Relaxed surfaces of BeRh2O4 (Fd-3m)

Miller indices refer to the conventional cell with roughly a = 8.1 Å. A slab's termination, or an adsorbate's site, needn't be the most stable one. Unless it was free, the lattice is the bulk crystal's, which may come from another functional.

A (111) slab (12 Be, 48 O and 24 Rh atoms), relaxed in r2SCAN:
84
Lattice="5.7424 0 0 0 9.946 0 0 0 28.4058" pbc="T T F"
Rh 4.307 2.297 7.021
O 4.307 0.808 8.338
O 0.051 3.336 8.34
O 2.82 3.336 8.34
Be 1.436 4.153 8.299
Be 4.307 9.076 8.317
O 1.436 0.832 8.444
O 1.436 5.698 8.428
O 4.307 5.802 8.443
O 2.947 8.349 8.425
O 5.667 8.349 8.425
Rh 2.875 1.654 9.526
Rh 5.738 1.654 9.526
Rh 4.307 4.139 9.498
Rh 0.013 6.644 9.469
Rh 2.858 6.644 9.469
Rh 1.436 9.105 9.478
O 1.436 2.526 10.7
O 0.041 4.948 10.691
O 2.83 4.948 10.691
O 4.307 7.518 10.693
O 2.916 9.919 10.711
O 5.698 9.919 10.711
O 4.307 2.484 10.769
O 1.436 7.462 10.765
Be 1.436 4.157 11.284
Be 4.307 9.109 11.295
Rh 4.307 5.815 11.835
Rh 1.436 0.813 11.859
Be 4.307 2.486 12.428
Be 1.436 7.459 12.415
O 2.901 1.67 13.023
O 5.712 1.67 13.023
O 1.436 4.144 12.987
O 4.307 4.114 13.008
O 0.027 6.651 13.01
O 2.844 6.651 13.01
O 1.436 9.083 13.026
O 4.307 9.117 13.002
Rh 1.436 2.487 14.203
Rh 2.872 4.975 14.193
Rh 5.741 4.975 14.193
Rh 4.307 7.46 14.203
Rh 2.872 9.944 14.213
Rh 5.741 9.944 14.213
O 1.436 0.829 15.419
O 4.307 0.859 15.398
O 2.901 3.303 15.383
O 5.712 3.303 15.383
O 1.436 5.837 15.38
O 4.307 5.802 15.404
O 0.027 8.268 15.396
O 2.844 8.268 15.396
Be 4.307 2.487 15.977
Be 1.436 7.46 15.991
Rh 1.436 4.16 16.547
Rh 4.307 9.105 16.57
Be 1.436 0.816 17.122
Be 4.307 5.81 17.111
O 4.307 2.489 17.636
O 1.436 7.457 17.641
O 0.041 0.025 17.715
O 2.83 0.025 17.715
O 1.436 2.447 17.706
O 2.916 5 17.695
O 5.698 5 17.695
O 4.307 7.401 17.713
Rh 4.307 0.834 18.908
Rh 2.875 3.319 18.88
Rh 5.738 3.319 18.88
Rh 1.436 5.814 18.928
Rh 0.013 8.275 18.937
Rh 2.858 8.275 18.937
O 1.436 4.141 19.962
O 2.947 6.57 19.981
O 5.667 6.57 19.981
O 4.307 9.117 19.963
O 1.436 9.221 19.978
Be 1.436 0.82 20.107
O 0.051 1.637 20.066
O 2.82 1.637 20.066
O 4.307 4.165 20.068
Be 4.307 5.843 20.089
Rh 4.307 2.676 21.385

A (111) slab (6 Be, 24 O and 12 Rh atoms), relaxed in r2SCAN with the first 14 atoms held:
42
Lattice="5.7424 0 0 -2.8712 4.973 0 0 0 27.8198" pbc="T T F"
Rh 4.307 0.829 11.859
Be 1.436 2.487 12.445
O 0.034 1.677 13.017
O 2.837 1.677 13.017
O -1.436 4.144 12.989
O 1.436 4.105 13.017
Rh 0 0 14.203
Rh 2.871 0 14.203
Rh -1.436 2.487 14.203
O 4.307 0.829 15.417
O 1.436 0.868 15.389
O 0.034 3.296 15.389
O 2.837 3.296 15.389
Be 1.436 2.487 15.961
Rh 1.436 2.487 7.011
Be -1.436 4.144 8.238
O 1.436 0.763 8.325
O -0.057 3.349 8.325
O 2.929 3.349 8.325
O 4.307 0.829 8.427
Rh 0.002 1.659 9.508
Rh 2.869 1.659 9.508
Rh 1.436 4.141 9.508
O -1.436 2.531 10.698
O -2.832 4.951 10.698
O -0.039 4.951 10.698
O 1.436 2.487 10.762
Be -1.436 4.144 11.301
Rh -1.436 4.144 16.564
Be 4.307 0.829 17.123
O 1.436 2.487 17.625
O 2.915 0.025 17.698
O 5.699 0.025 17.698
O 4.307 2.436 17.698
Rh 1.436 0.849 18.914
Rh 0.017 3.305 18.914
Rh 2.854 3.305 18.914
O -0.071 1.617 19.933
O 2.942 1.617 19.933
O -1.436 4.144 19.917
O 1.436 4.226 19.933
Be 4.307 0.829 20.035

A (211) slab (14 Be, 56 O and 28 Rh atoms), relaxed in r2SCAN with the first 34 atoms held:
98
Lattice="5.7424 0 0 0 14.0658 0 0 0 26.0228" pbc="T T F"
O 2.905 3.53 11.334
O 5.708 3.53 11.334
Rh 0 7.033 11.354
Rh 2.871 7.033 11.354
O 0.034 10.535 11.374
O 2.837 10.535 11.374
O 4.307 1.158 12.143
O 1.436 1.13 12.183
Rh 1.436 4.689 12.183
O 1.436 8.247 12.183
O 4.307 8.219 12.222
Be 1.436 9.963 12.183
Rh 4.307 11.722 12.183
Be 1.436 13.48 12.183
Rh 0 2.344 13.011
Rh 2.871 2.344 13.011
O 2.905 5.847 13.031
O 5.708 5.847 13.031
O 0.034 12.908 12.992
O 2.837 12.908 12.992
Rh 4.307 0 13.84
O 4.307 3.558 13.84
Be 4.307 5.275 13.84
Rh 1.436 7.033 13.84
Be 4.307 8.791 13.84
O 1.436 10.535 13.801
O 4.307 10.507 13.84
O 1.436 3.53 13.88
O 2.905 8.219 14.649
O 5.708 8.219 14.649
O 0.034 1.158 14.689
O 2.837 1.158 14.689
Rh 0 11.722 14.669
Rh 2.871 11.722 14.669
Rh 1.436 11.409 7.123
O 1.436 1.364 7.339
O 4.307 1.151 7.352
Be 4.307 13.7 7.751
O 2.923 12.956 8.031
O 5.691 12.956 8.031
Rh 2.954 2.424 8.084
Rh 5.659 2.424 8.084
O 0.11 5.808 8.108
O 2.761 5.808 8.108
Rh 4.307 6.614 8.7
Rh 1.436 0.032 8.818
O 1.436 3.564 8.868
Be 1.436 5.295 8.892
O 1.436 10.505 8.87
O 4.307 10.595 8.946
O 4.307 3.525 9.033
Be 1.436 8.882 9.324
O 2.899 1.207 9.686
O 5.715 1.207 9.686
O 0.041 8.217 9.66
O 2.83 8.217 9.66
Rh 0.005 11.733 9.687
Rh 2.867 11.733 9.687
Rh 1.436 2.363 10.518
Be 4.307 4.037 10.532
O 4.307 5.846 10.531
O 1.436 5.851 10.533
Rh 4.307 9.368 10.489
O 4.307 12.974 10.514
Be 4.307 0.61 10.557
O 1.436 12.946 10.586
Be 1.436 0.591 15.392
O 4.307 5.823 15.45
Rh 4.307 2.359 15.511
Be 1.436 4.129 15.457
O 1.436 5.822 15.491
Rh 1.436 9.372 15.522
O 1.436 12.892 15.51
O 4.307 12.909 15.514
O 0.025 3.567 16.242
O 2.846 3.567 16.242
Rh 2.88 7.03 16.379
Rh 5.734 7.03 16.379
O 2.908 10.552 16.367
O 5.706 10.552 16.367
Be 4.307 9.788 16.69
O 1.436 1.143 16.996
O 4.307 8.273 17.032
O 1.436 8.169 17.077
O 4.307 1.136 17.172
Rh 4.307 4.679 17.192
Be 4.307 13.482 17.16
Rh 1.436 11.867 17.274
O 0.073 5.751 17.894
O 2.798 5.751 17.894
Rh 0.102 2.271 17.992
Rh 2.769 2.271 17.992
O 2.969 12.932 17.962
O 5.644 12.932 17.962
Be 1.436 5.045 18.244
Rh 1.436 0.059 18.559
O 4.307 3.28 18.626
O 1.436 3.543 18.746

A (211) slab (14 Be, 56 O and 28 Rh atoms), relaxed in r2SCAN with the first 34 atoms held:
98
Lattice="5.7424 0 0 0 14.0658 0 0 0 26.0228" pbc="T T F"
O 2.905 3.53 11.334
O 5.708 3.53 11.334
Rh 0 7.033 11.354
Rh 2.871 7.033 11.354
O 0.034 10.535 11.374
O 2.837 10.535 11.374
O 4.307 1.158 12.143
O 1.436 1.13 12.183
Rh 1.436 4.689 12.183
O 1.436 8.247 12.183
O 4.307 8.219 12.222
Be 1.436 9.963 12.183
Rh 4.307 11.722 12.183
Be 1.436 13.48 12.183
Rh 0 2.344 13.011
Rh 2.871 2.344 13.011
O 2.905 5.847 13.031
O 5.708 5.847 13.031
O 0.034 12.908 12.992
O 2.837 12.908 12.992
Rh 4.307 0 13.84
O 4.307 3.558 13.84
Be 4.307 5.275 13.84
Rh 1.436 7.033 13.84
Be 4.307 8.791 13.84
O 1.436 10.535 13.801
O 4.307 10.507 13.84
O 1.436 3.53 13.88
O 2.905 8.219 14.649
O 5.708 8.219 14.649
O 0.034 1.158 14.689
O 2.837 1.158 14.689
Rh 0 11.722 14.669
Rh 2.871 11.722 14.669
Rh 1.436 11.405 7.122
O 1.436 1.362 7.339
O 4.307 1.149 7.357
Be 4.307 13.699 7.753
O 2.92 12.957 8.031
O 5.693 12.957 8.031
Rh 2.953 2.422 8.084
Rh 5.661 2.422 8.084
O 0.11 5.805 8.108
O 2.761 5.805 8.108
Rh 4.307 6.612 8.696
Rh 1.436 0.032 8.818
O 1.436 3.563 8.872
Be 1.436 5.295 8.888
O 1.436 10.503 8.873
O 4.307 10.596 8.947
O 4.307 3.524 9.029
Be 1.436 8.884 9.329
O 2.899 1.208 9.686
O 5.715 1.208 9.686
O 0.043 8.217 9.664
O 2.829 8.217 9.664
Rh 0.005 11.734 9.688
Rh 2.866 11.734 9.688
Rh 1.436 2.363 10.518
Be 4.307 4.04 10.528
O 4.307 5.845 10.531
O 1.436 5.85 10.535
Rh 4.307 9.367 10.488
O 4.307 12.975 10.513
Be 4.307 0.611 10.555
O 1.436 12.946 10.586
Be 1.436 0.638 15.426
Rh 4.307 2.344 15.515
Be 1.436 4.119 15.46
O 1.436 5.801 15.491
O 4.307 5.8 15.462
Rh 1.436 9.372 15.518
O 1.436 12.886 15.526
O 4.307 12.907 15.517
O 0.021 3.526 16.275
O 2.85 3.526 16.275
Rh 2.882 7.034 16.373
Rh 5.732 7.034 16.373
O 2.912 10.545 16.359
O 5.702 10.545 16.359
Be 4.307 9.787 16.679
O 1.436 1.29 16.945
O 4.307 8.274 17.03
O 1.436 8.172 17.07
O 4.307 1.137 17.183
Rh 4.307 4.673 17.209
Rh 1.436 11.849 17.249
Be 4.307 13.51 17.19
O 0.066 5.767 17.894
O 2.805 5.767 17.894
Rh 0.033 2.37 18.041
Rh 2.838 2.37 18.041
O 2.911 12.978 17.969
O 5.703 12.978 17.969
Be 1.436 5.084 18.257
Rh 1.436 0.197 18.479
O 1.436 3.586 18.746
O 4.307 3.375 18.819

A (311) slab (10 Be, 40 O and 20 Rh atoms), relaxed in r2SCAN with the first 27 atoms held:
70
Lattice="5.7424 0 0 -2.8712 9.5226 0 0 0 26.0071" pbc="T T F"
Rh 1.436 2.164 10.843
Rh 0 6.926 10.843
Rh 2.871 6.926 10.843
Be 4.307 0.433 11.149
O -0.034 3.473 11.433
O 2.905 3.473 11.433
O 1.436 8.265 11.448
O -1.436 8.245 11.491
Rh 1.436 4.761 12.067
O 4.307 1.278 12.643
O 1.436 1.257 12.687
O -0.034 6.05 12.701
O 2.905 6.05 12.701
Be -1.436 9.09 12.985
Rh 0 2.597 13.291
Rh 2.871 2.597 13.291
Rh 1.436 7.358 13.291
Be -1.436 5.627 13.597
O 1.436 3.916 13.94
O 4.307 3.937 13.896
O -0.034 8.667 13.882
O 2.905 8.667 13.882
Rh 4.307 0.433 14.516
O 0.034 1.721 15.15
O 2.837 1.721 15.15
O -1.436 6.472 15.091
O 1.436 6.451 15.135
Rh 4.307 3.866 7.424
O 0.091 5.169 7.809
O 2.781 5.169 7.809
O 4.307 0.371 7.87
O 1.436 0.713 7.916
Rh -1.436 6.336 8.296
Rh -0.111 1.814 8.359
Rh 2.982 1.814 8.359
Be 1.436 8.485 8.528
Be 1.436 4.769 8.685
O 1.436 3.056 8.972
O 0.034 7.8 8.967
O 2.837 7.8 8.967
O 4.307 3.09 9.16
Rh -1.436 9.121 9.596
O -1.436 5.62 10.229
O 1.436 5.609 10.215
O -0.012 0.803 10.362
O 2.884 0.803 10.362
Be 4.307 3.924 10.643
Be 1.436 4.754 15.405
Rh 4.307 3.024 15.752
Rh -0.011 7.802 15.766
Rh 2.882 7.802 15.766
Be 1.436 1.385 16.035
O 1.436 9.103 16.346
O 0.021 4.321 16.361
O 2.85 4.321 16.361
O -1.436 9.11 16.368
Rh -1.436 5.64 17.034
O 1.436 2.164 17.412
O 4.307 2.146 17.594
O 0.019 6.936 17.622
O 2.852 6.936 17.622
Be 4.307 0.43 17.872
Be 1.436 6.269 18.035
Rh 0.083 3.419 18.155
Rh 2.788 3.419 18.155
Rh -1.436 8.676 18.305
O 1.436 4.813 18.625
O 2.98 0.058 18.723
O 5.634 0.058 18.723
O 4.307 4.584 18.709

A (311) slab (10 Be, 40 O and 20 Rh atoms), relaxed in r2SCAN with the first 27 atoms held:
70
Lattice="5.7424 0 0 -2.8712 9.5226 0 0 0 26.0071" pbc="T T F"
Rh 1.436 2.164 10.843
Rh 0 6.926 10.843
Rh 2.871 6.926 10.843
Be 4.307 0.433 11.149
O -0.034 3.473 11.433
O 2.905 3.473 11.433
O 1.436 8.265 11.448
O -1.436 8.245 11.491
Rh 1.436 4.761 12.067
O 4.307 1.278 12.643
O 1.436 1.257 12.687
O -0.034 6.05 12.701
O 2.905 6.05 12.701
Be -1.436 9.09 12.985
Rh 0 2.597 13.291
Rh 2.871 2.597 13.291
Rh 1.436 7.358 13.291
Be -1.436 5.627 13.597
O 1.436 3.916 13.94
O 4.307 3.937 13.896
O -0.034 8.667 13.882
O 2.905 8.667 13.882
Rh 4.307 0.433 14.516
O 0.034 1.721 15.15
O 2.837 1.721 15.15
O -1.436 6.472 15.091
O 1.436 6.451 15.135
Rh 4.307 3.751 7.51
O 1.436 0.553 7.776
O 0.046 5.111 7.81
O 2.825 5.111 7.81
O 4.307 0.346 7.886
Rh -0.03 1.714 8.341
Rh 2.902 1.714 8.341
Rh -1.436 6.335 8.323
Be 1.436 8.461 8.52
Be 1.436 4.723 8.666
O 1.436 3.056 8.978
O 0.033 7.792 8.971
O 2.838 7.792 8.971
O 4.307 2.958 9.223
Rh -1.436 9.109 9.583
O -1.436 5.625 10.207
O 1.436 5.613 10.215
O -0.015 0.822 10.332
O 2.887 0.822 10.332
Be 4.307 3.862 10.612
Be 1.436 4.754 15.406
Rh 4.307 3.024 15.752
Rh -0.01 7.802 15.767
Rh 2.882 7.802 15.767
Be 1.436 1.384 16.036
O 1.436 9.103 16.346
O 0.021 4.321 16.361
O 2.85 4.321 16.361
O -1.436 9.11 16.369
Rh -1.436 5.64 17.034
O 1.436 2.167 17.412
O 4.307 2.147 17.591
O 0.022 6.934 17.62
O 2.85 6.934 17.62
Be 4.307 0.431 17.874
Be 1.436 6.266 18.032
Rh 0.083 3.419 18.154
Rh 2.788 3.419 18.154
Rh -1.436 8.678 18.308
O 1.436 4.81 18.628
O 2.979 0.064 18.722
O 5.635 0.064 18.722
O 4.307 4.581 18.707

A (100) slab (12 Be, 48 O and 24 Rh atoms), relaxed in r2SCAN:
84
Lattice="8.1209 0 0 0 8.1209 0 0 0 26.5214" pbc="T T F"
Be 7.106 1.015 7.989
O 8.066 2.109 8.099
Rh 7.98 4.247 8.092
Rh 6.232 5.904 8.092
O 6.146 8.042 8.099
Rh 4.04 0.036 8.212
Rh 2.05 1.994 8.212
O 1.806 3.993 8.221
O 6.007 3.967 8.236
O 0.083 6.184 8.236
O 4.285 6.158 8.221
O 4.021 2.042 8.301
O 2.07 8.109 8.301
Be 4.996 3.043 9.202
Be 1.094 7.108 9.202
O 0.031 0.005 10.163
O 4.073 0.007 10.206
O 2.018 2.023 10.206
O 6.06 2.025 10.163
Rh 8.109 2.082 10.23
O 4.045 4.044 10.2
Rh 1.982 4.085 10.194
O 2.046 6.108 10.2
Rh 4.109 6.067 10.194
Rh 6.103 8.069 10.23
O 8.076 4.086 10.36
O 6.135 6.065 10.36
Be 3.045 1.015 11.232
Be 7.106 5.076 11.28
Rh 0.01 0.006 12.24
O 2.07 0.036 12.201
O 4.021 1.994 12.201
Rh 6.081 2.024 12.24
Rh 4.049 4.055 12.245
O 6.096 4.071 12.249
Rh 2.042 6.096 12.245
O 8.115 6.08 12.249
O 0.009 2.052 12.256
O 2.006 4.047 12.307
O 4.085 6.104 12.307
O 6.082 8.099 12.256
Be 1.046 3.045 13.261
Be 5.045 7.106 13.261
O 2.006 2.043 14.214
O 4.085 8.108 14.214
O 8.115 0.01 14.272
Rh 4.049 2.035 14.277
O 6.096 2.02 14.272
O 0.009 4.039 14.266
O 4.021 4.096 14.32
Rh 6.081 4.067 14.281
Rh 0.01 6.084 14.281
O 2.07 6.055 14.32
O 6.082 6.112 14.266
Rh 2.042 8.116 14.277
Be 7.106 1.015 15.241
Be 3.045 5.076 15.289
O 6.135 0.026 16.161
O 8.076 2.004 16.161
Rh 4.109 0.024 16.327
Rh 1.982 2.006 16.327
O 4.045 2.047 16.321
Rh 8.109 4.009 16.291
O 2.018 4.067 16.315
O 4.073 6.084 16.315
Rh 6.103 6.142 16.291
O 2.046 8.104 16.321
O 6.06 4.066 16.358
O 0.031 6.086 16.358
Be 4.996 3.047 17.32
Be 1.094 7.104 17.32
O 4.021 4.048 18.22
O 2.07 6.103 18.22
O 1.806 2.098 18.3
O 6.007 2.123 18.286
Rh 2.05 4.096 18.309
Rh 4.04 6.055 18.309
O 0.083 8.028 18.286
O 4.285 8.054 18.3
Rh 6.232 0.187 18.429
Rh 7.98 1.843 18.429
O 8.066 3.982 18.422
O 6.146 6.17 18.422
Be 7.106 5.076 18.532
